Relaxed structures: P6/mmm YSi2(11-20) on Pbcn W2C(101)

3 cells of YSi2(11-20) on 2 of W2C(101), with [1-100] along [10-1]; the film is strained by +1.7% and −0.5% in the plane and −0.1% along its normal. The learned potential PET-MAD placed the film on the substrate, for up to three pairs of terminations. DFT then relaxed up to 6 Å on each side of the interface, with the rest of the substrate held and the rest of the film rigid, and the same atoms of each slab alone.

The interface (28 C, 36 Si, 56 W and 18 Y atoms), relaxed in r2SCAN+rVV10:
138
Lattice="0 7.0081 0 -12.126 0 0 0 0 38.4" pbc="T T F"
C -9.976 1.391 7.582
C -3.913 1.391 7.582
C -11.453 4.933 7.733
C -5.389 4.933 7.733
W -11.318 2.894 7.796
W -5.255 2.894 7.796
W -11.368 6.919 8.134
W -5.305 6.919 8.134
W -8.529 0.171 8.288
W -2.466 0.171 8.288
W -9.796 4.923 9.192
W -3.732 4.923 9.192
W -6.819 4.829 9.321
W -0.755 4.829 9.321
C -8.334 3.446 9.391
C -2.271 3.446 9.391
C -6.81 6.939 9.522
C -0.747 6.939 9.522
W -9.818 2.037 9.736
W -3.755 2.037 9.736
W -6.808 2.058 9.704
W -0.745 2.058 9.704
W -11.357 6.781 11
W -8.329 6.783 10.952
W -5.294 6.781 11
W -2.266 6.783 10.952
C -11.379 1.851 11.231
C -5.316 1.851 11.231
C -9.837 5.332 11.241
C -3.774 5.332 11.241
W -11.393 3.931 11.505
W -5.33 3.931 11.505
W -8.351 3.883 11.571
W -2.288 3.883 11.571
W -9.839 1.732 12.69
W -6.808 1.69 12.737
W -3.776 1.732 12.69
W -0.745 1.69 12.737
C -8.36 0.271 12.996
C -2.297 0.271 12.996
C -6.797 3.775 12.996
C -0.734 3.775 12.996
W -9.839 5.818 13.303
W -3.776 5.818 13.303
W -6.808 5.861 13.256
W -0.745 5.861 13.256
W -11.331 3.571 14.426
W -2.342 3.653 14.355
W -8.326 3.632 14.474
W -5.34 3.596 14.491
C -3.809 2.172 14.74
C -11.344 5.659 14.732
C -9.785 2.161 14.76
C -5.356 5.7 14.771
W -11.328 0.745 14.976
W -2.344 0.697 15.046
W -8.28 0.719 15.112
W -5.363 0.79 15.092
W -0.714 5.543 16.137
W -9.797 5.603 16.215
W -3.798 5.576 16.209
W -6.767 5.531 16.342
C -0.753 0.591 16.395
C -2.297 4.131 16.363
W -0.741 2.678 16.522
C -8.309 4.101 16.523
C -6.801 0.586 16.731
W -9.771 2.583 16.835
W -3.732 2.608 16.793
W -6.711 2.694 16.837
W -11.368 0.436 17.836
W -2.252 0.412 17.864
C -11.538 2.506 17.984
W -8.479 0.439 18.051
W -5.175 0.458 18.101
W -11.506 4.543 18.252
W -2.13 4.542 18.331
C -5.19 2.487 18.395
W -5.189 4.513 18.414
C -9.96 5.98 18.409
C -3.664 5.972 18.379
W -8.588 4.499 18.541
W -3.062 2.422 19.499
W -10.488 2.448 19.691
Si -0.765 1.082 19.918
Si -0.735 3.595 20.342
Si -8.477 1.244 20.557
Si -5.043 1.272 20.638
Si -4.917 3.636 20.791
Y -6.792 5.939 20.82
Y -10.68 6.06 20.829
Y -2.944 6.082 20.839
Si -8.621 3.619 20.868
Si -0.731 0.297 22.454
Si -0.743 4.856 22.56
Si -8.744 0.19 22.689
Si -4.824 0.175 22.728
Y -10.797 2.515 22.839
Y -2.769 2.504 22.801
Si -4.795 4.845 22.789
Si -8.776 4.873 22.821
Y -6.766 2.474 22.859
Si -8.803 1.318 24.735
Si -4.746 1.329 24.745
Si -0.734 1.292 24.671
Si -0.728 3.675 24.675
Y -10.866 6.036 24.739
Y -2.709 6.025 24.741
Si -8.815 3.635 24.783
Si -4.738 3.642 24.771
Y -6.783 6.011 24.806
Si -8.806 0.178 26.737
Si -4.764 0.178 26.737
Si -0.722 0.178 26.737
Y -10.829 2.524 26.72
Y -6.787 2.524 26.72
Y -2.745 2.524 26.72
Si -8.802 4.869 26.734
Si -4.76 4.869 26.734
Si -0.718 4.869 26.734
Si -8.811 3.721 28.748
Si -4.769 3.721 28.748
Si -0.727 3.721 28.748
Si -8.809 1.329 28.752
Si -4.767 1.329 28.752
Si -0.725 1.329 28.752
Y -10.83 6.03 28.791
Y -6.788 6.03 28.791
Y -2.746 6.03 28.791
Y -10.832 2.531 30.55
Y -6.79 2.531 30.55
Y -2.748 2.531 30.55
Si -8.807 0.246 30.836
Si -4.765 0.246 30.836
Si -0.723 0.246 30.836
Si -8.808 4.809 30.833
Si -4.766 4.809 30.833
Si -0.724 4.809 30.833

The strained slab of P6/mmm YSi2(11-20) alone (36 Si and 18 Y atoms), relaxed in r2SCAN+rVV10:
54
Lattice="0 7.0081 0 -12.126 0 0 0 0 24" pbc="T T F"
Si -8.808 1.318 6.939
Si -4.766 1.318 6.939
Si -0.723 1.319 6.939
Si -8.807 3.747 6.939
Si -4.766 3.747 6.939
Si -0.724 3.747 6.939
Y -10.829 6.036 7.185
Y -6.787 6.036 7.185
Y -2.745 6.036 7.185
Si -8.808 0.208 8.996
Si -4.766 0.208 8.996
Si -0.724 0.208 8.996
Y -10.829 2.53 8.978
Y -6.787 2.53 8.978
Y -2.744 2.53 8.978
Si -8.807 4.853 8.998
Si -4.765 4.853 8.998
Si -0.723 4.853 8.998
Si -8.807 1.369 11.011
Si -4.765 1.369 11.011
Si -0.723 1.369 11.011
Si -8.809 3.681 11.007
Si -4.767 3.681 11.007
Si -0.725 3.681 11.007
Y -10.827 6.03 11.029
Y -6.785 6.03 11.029
Y -2.743 6.03 11.029
Si -8.807 0.177 12.999
Si -4.765 0.177 12.999
Si -0.723 0.177 12.999
Y -10.83 2.522 12.982
Y -6.788 2.522 12.982
Y -2.746 2.522 12.982
Si -8.803 4.868 12.997
Si -4.761 4.868 12.997
Si -0.719 4.868 12.997
Si -8.81 1.328 15.014
Si -4.768 1.328 15.014
Si -0.726 1.328 15.014
Si -8.812 3.72 15.011
Si -4.77 3.72 15.011
Si -0.728 3.72 15.011
Y -10.831 6.028 15.053
Y -6.789 6.028 15.053
Y -2.747 6.028 15.053
Y -10.833 2.53 16.812
Y -6.791 2.53 16.812
Y -2.749 2.53 16.812
Si -8.808 0.245 17.098
Si -4.766 0.245 17.098
Si -0.724 0.245 17.098
Si -8.809 4.807 17.095
Si -4.767 4.807 17.095
Si -0.725 4.807 17.095

The interface (28 C, 36 Si, 56 W and 18 Y atoms), relaxed in r2SCAN+rVV10:
138
Lattice="0 7.0081 0 -12.126 0 0 0 0 36" pbc="T T F"
C -9.973 1.504 6.501
C -3.91 1.504 6.501
W -8.326 2.775 6.648
W -2.263 2.775 6.648
W -11.466 2.984 6.728
W -5.403 2.984 6.728
C -11.417 5.002 6.723
C -5.354 5.002 6.723
W -11.27 6.998 7.159
W -5.207 6.998 7.159
W -8.492 0.186 7.276
W -2.429 0.186 7.276
W -9.813 4.924 8.145
W -3.751 4.924 8.145
W -6.813 4.869 8.286
W -0.75 4.869 8.286
C -8.355 3.426 8.54
C -2.292 3.426 8.54
C -6.799 6.933 8.521
C -0.736 6.933 8.521
W -9.878 1.967 8.821
W -6.773 2.012 8.775
W -3.815 1.967 8.821
W -0.71 2.012 8.775
W -11.366 6.766 10.014
W -8.348 6.793 9.976
W -5.303 6.766 10.014
W -2.285 6.793 9.976
C -9.831 5.332 10.242
C -3.768 5.332 10.242
C -11.383 1.848 10.306
C -5.32 1.848 10.306
W -11.38 3.945 10.531
W -5.317 3.945 10.531
W -8.341 3.887 10.579
W -2.277 3.887 10.579
W -9.839 1.732 11.718
W -3.776 1.732 11.718
W -6.808 1.69 11.765
W -0.745 1.69 11.765
C -8.36 0.271 12.024
C -2.297 0.271 12.024
C -6.797 3.775 12.024
C -0.734 3.775 12.024
W -9.839 5.818 12.331
W -3.776 5.818 12.331
W -6.808 5.861 12.284
W -0.745 5.861 12.284
W -11.38 3.583 13.488
W -8.353 3.638 13.461
W -5.326 3.579 13.504
W -2.298 3.632 13.474
C -9.817 2.182 13.813
C -3.767 2.176 13.829
C -11.37 5.682 13.751
C -5.327 5.683 13.761
W -11.368 0.766 14.014
W -8.324 0.716 14.091
W -2.284 0.694 14.069
W -5.322 0.77 14.057
W -3.717 5.528 15.133
W -6.83 5.53 15.24
W -0.728 5.478 15.201
W -9.805 5.574 15.186
C -0.712 0.571 15.48
C -8.354 4.094 15.507
C -6.808 0.577 15.59
C -2.251 4.067 15.587
W -6.819 2.66 15.786
W -0.698 2.676 15.768
W -9.796 2.597 15.874
W -3.698 2.574 15.919
W -2.299 0.422 16.823
W -11.323 0.453 16.888
W -8.386 0.396 17.023
W -5.247 0.479 17.022
C -3.764 6.033 17.162
C -11.411 2.466 17.3
C -5.337 2.487 17.331
W -5.269 4.509 17.254
C -9.896 5.973 17.319
W -11.398 4.524 17.356
W -8.394 4.584 17.527
W -2.277 4.69 17.596
Si -6.748 6.132 18.621
Si -0.802 6.709 18.73
Y -6.618 2.319 19.389
Si -4.156 4.653 19.439
Y -2.573 2.195 19.528
Y -10.437 2.388 19.496
Si -0.56 4.446 19.495
Si -4.665 6.975 19.547
Si -8.736 7.003 19.644
Si -8.521 4.526 20.087
Si -0.453 0.858 20.948
Si -4.665 3.557 21.427
Si -4.552 1.225 21.472
Si -0.455 3.263 21.506
Y -10.632 5.836 21.53
Y -2.51 5.87 21.494
Si -8.535 1.474 21.579
Y -6.568 6.034 21.676
Si -8.585 4.605 23.233
Si -0.499 0.208 23.347
Si -4.473 4.8 23.42
Si -0.526 4.836 23.417
Si -8.624 0.026 23.471
Si -4.537 0.12 23.512
Y -2.519 2.431 23.484
Y -10.617 2.455 23.554
Y -6.531 2.465 23.576
Y -10.602 6.032 25.449
Y -6.56 6.032 25.449
Y -2.518 6.032 25.449
Si -8.575 1.37 25.463
Si -4.533 1.37 25.463
Si -0.491 1.37 25.463
Si -8.58 3.687 25.466
Si -4.538 3.687 25.466
Si -0.496 3.687 25.466
Si -8.585 0.222 27.477
Si -4.543 0.222 27.477
Si -0.5 0.222 27.477
Y -10.603 2.53 27.52
Y -6.561 2.53 27.52
Y -2.519 2.53 27.52
Si -8.582 4.838 27.48
Si -4.54 4.838 27.48
Si -0.498 4.838 27.48
Y -10.606 6.039 29.279
Y -6.564 6.039 29.279
Y -2.522 6.039 29.279
Si -8.582 1.309 29.561
Si -4.54 1.309 29.561
Si -0.498 1.309 29.561
Si -8.58 3.755 29.565
Si -4.538 3.755 29.565
Si -0.496 3.755 29.565

The interface (28 C, 36 Si, 56 W and 18 Y atoms), relaxed in r2SCAN+rVV10:
138
Lattice="0 7.0081 0 -12.126 0 0 0 0 38.4" pbc="T T F"
W -9.562 5.11 7.425
W -3.498 5.11 7.425
C -9.894 1.536 8.217
C -3.831 1.536 8.217
W -8.386 2.931 8.229
W -2.323 2.931 8.229
W -11.444 2.938 8.328
W -5.381 2.938 8.328
C -11.403 5.04 8.262
C -5.34 5.04 8.262
W -11.252 0.052 8.823
W -8.504 0.082 8.807
W -5.189 0.052 8.823
W -2.441 0.082 8.807
W -9.836 4.843 9.916
W -6.738 4.824 9.852
W -3.773 4.843 9.916
W -0.675 4.824 9.852
C -6.834 6.902 10.127
C -0.771 6.902 10.127
C -8.308 3.395 10.195
C -2.245 3.395 10.195
W -6.752 1.988 10.407
W -0.689 1.988 10.407
W -9.843 1.952 10.497
W -3.78 1.952 10.497
W -11.386 6.759 11.644
W -8.347 6.801 11.61
W -5.323 6.759 11.644
W -2.284 6.801 11.61
C -11.384 1.841 11.945
C -5.32 1.841 11.945
C -9.828 5.354 11.961
C -3.765 5.354 11.961
W -11.38 3.939 12.191
W -8.333 3.882 12.235
W -5.317 3.939 12.191
W -2.27 3.882 12.235
W -9.839 1.732 13.373
W -6.808 1.69 13.42
W -3.776 1.732 13.373
W -0.745 1.69 13.42
C -8.36 0.271 13.68
C -2.297 0.271 13.68
C -6.797 3.775 13.68
C -0.734 3.775 13.68
W -9.857 5.824 13.99
W -3.786 5.816 13.997
W -6.816 5.859 13.961
W -0.756 5.856 13.97
W -8.395 3.64 15.092
W -2.304 3.636 15.126
W -11.414 3.596 15.173
W -5.34 3.58 15.167
C -5.322 5.676 15.449
C -9.854 2.176 15.454
C -3.779 2.175 15.478
C -11.396 5.688 15.451
W -8.342 0.705 15.724
W -2.265 0.725 15.732
W -11.398 0.78 15.708
W -5.326 0.77 15.716
W -9.781 5.52 16.834
W -6.826 5.465 16.884
W -3.759 5.534 16.895
W -0.802 5.502 16.9
C -6.837 0.557 17.197
C -0.747 0.579 17.225
C -8.354 4.068 17.226
C -2.291 4.079 17.245
W -6.801 2.694 17.343
W -0.746 2.684 17.434
W -9.767 2.57 17.519
W -3.734 2.626 17.522
W -8.502 0.424 18.501
W -2.443 0.426 18.53
W -11.434 0.503 18.728
W -5.386 0.519 18.657
C -5.452 2.556 18.895
W -11.28 4.559 18.881
C -9.853 6.06 18.89
C -11.415 2.533 19.032
W -5.355 4.586 19.04
C -3.881 6.007 18.955
Si -0.994 5.911 19.998
Si -7.173 0.204 20.618
Si -7.32 4.784 20.715
Si -3.316 4.864 20.663
Y -1.163 2.62 20.826
Si -3.37 0.286 20.865
Y -9.461 2.508 20.859
Y -5.213 2.487 21.258
Si -11.235 4.977 21.305
Si -11.405 0.369 21.451
Si -7.375 1.301 22.785
Y -5.253 5.985 22.816
Si -3.057 1.39 22.925
Si -7.303 3.694 22.865
Si -3.183 3.74 22.883
Si -11.355 3.396 23.047
Y -9.221 5.989 23.038
Y -1.268 5.99 23.089
Si -11.31 0.338 24.677
Si -3.288 0.144 24.891
Si -7.234 0.167 24.851
Y -5.253 2.48 24.94
Si -7.231 4.832 24.915
Si -3.275 4.822 24.948
Si -11.313 4.916 24.914
Y -9.251 2.505 24.973
Y -1.239 2.508 25.04
Si -11.31 1.281 26.912
Si -7.268 1.281 26.912
Si -3.226 1.281 26.912
Si -11.314 3.598 26.915
Si -7.272 3.598 26.915
Si -3.23 3.598 26.915
Y -9.295 5.944 26.898
Y -5.253 5.944 26.898
Y -1.211 5.944 26.898
Si -11.319 0.133 28.926
Si -7.277 0.133 28.926
Si -3.235 0.133 28.926
Si -11.317 4.75 28.929
Si -7.275 4.75 28.929
Si -3.233 4.75 28.929
Y -9.296 2.442 28.969
Y -5.254 2.442 28.969
Y -1.212 2.442 28.969
Y -9.298 5.951 30.728
Y -5.256 5.951 30.728
Y -1.214 5.951 30.728
Si -11.316 1.22 31.011
Si -7.274 1.22 31.011
Si -3.232 1.22 31.011
Si -11.314 3.666 31.014
Si -7.272 3.666 31.014
Si -3.23 3.666 31.014
